Relaxed structures: Pm-3m SrTiO3(110) on F-43m GaAs(110)

1 cell of SrTiO3(110) on 1 of GaAs(110), with [001] along [1-10]; the film is strained by +2.4% and +2.4% in the plane and −1.3% along its normal. The learned potential PET-MAD placed the film on the substrate, for up to three pairs of terminations. DFT then relaxed up to 6 Å on each side of the interface, with the rest of the substrate held and the rest of the film rigid, and the same atoms of each slab alone.

The interface (12 As, 12 Ga, 21 O, 7 Sr and 7 Ti atoms), relaxed in r2SCAN+rVV10:
59
Lattice="3.9949 0 0 0 5.6497 0 0 0 56" pbc="T T F"
As 3.987 1.229 6.818
Ga 1.99 2.421 7.487
Ga 3.994 0.015 8.971
As 1.995 4.246 9.071
As 3.994 1.387 11.037
Ga 1.997 2.811 11.069
Ga 0 0 13.05
As 1.998 4.237 13.05
As 0 1.412 15.048
Ga 1.998 2.825 15.048
Ga 0 0 17.045
As 1.998 4.237 17.045
As 0 1.412 19.043
Ga 1.998 2.825 19.043
Ga 0 0 21.04
As 1.998 4.237 21.04
As 0 1.412 23.038
Ga 1.998 2.825 23.038
As 2 4.231 25.033
Ga 0.002 5.644 25.038
As 0.006 1.429 27.019
Ga 2.004 2.848 27.061
Ga 0.005 5.542 28.903
As 2.004 4.121 29.119
O 3.956 0.855 30.607
Sr 1.896 2.245 31.65
Ti 3.813 5.289 31.994
O 1.972 5.2 32.106
O 3.955 3.477 32.824
O 3.944 0.823 33.366
O 1.97 2.476 34.516
Ti 3.838 2.522 34.475
Sr 1.898 5.394 34.631
O 3.934 3.983 35.748
O 3.941 1.148 35.943
Sr 1.926 2.518 37.232
O 1.926 5.343 37.232
Ti 3.923 5.343 37.232
O 3.923 1.106 38.594
O 3.923 3.931 38.594
O 1.926 2.518 39.956
Ti 3.923 2.518 39.956
Sr 1.926 5.343 39.956
O 3.923 1.106 41.318
O 3.923 3.931 41.318
Sr 1.926 2.518 42.68
O 1.926 5.343 42.68
Ti 3.923 5.343 42.68
O 3.923 1.106 44.042
O 3.923 3.931 44.042
O 1.922 2.506 45.401
Ti 3.939 2.583 45.411
Sr 1.933 5.388 45.372
O 3.927 0.898 46.592
O 3.922 3.678 46.923
Sr 1.93 2.588 48.114
Ti 3.934 5.619 48.13
O 1.924 5.194 48.193
O 3.924 1.36 49.17

The strained slab of Pm-3m SrTiO3(110) alone (21 O, 7 Sr and 7 Ti atoms), relaxed in r2SCAN+rVV10:
35
Lattice="3.9949 0 0 0 5.6497 0 0 0 32" pbc="T T F"
O 3.926 1.271 6.805
Sr 1.922 2.509 7.816
O 1.936 5.151 7.815
Ti 3.918 5.543 7.865
O 3.935 3.604 8.979
O 3.93 0.836 9.403
O 1.955 2.468 10.537
Ti 3.864 2.554 10.525
Sr 1.914 5.353 10.59
O 3.933 3.965 11.818
O 3.938 1.131 11.976
Sr 1.929 2.528 13.263
O 1.929 5.353 13.263
Ti 3.926 5.353 13.263
O 3.926 1.116 14.625
O 3.926 3.941 14.625
O 1.929 2.528 15.987
Ti 3.926 2.528 15.987
Sr 1.929 5.353 15.987
O 3.926 1.116 17.349
O 3.926 3.941 17.349
Sr 1.929 2.528 18.711
O 1.929 5.353 18.711
Ti 3.926 5.353 18.711
O 3.926 1.116 20.073
O 3.926 3.941 20.073
O 1.925 2.515 21.431
Ti 3.942 2.593 21.442
Sr 1.936 5.397 21.403
O 3.93 0.907 22.623
O 3.925 3.688 22.954
Sr 1.933 2.598 24.145
O 1.927 5.204 24.224
Ti 3.937 5.629 24.16
O 3.928 1.37 25.201
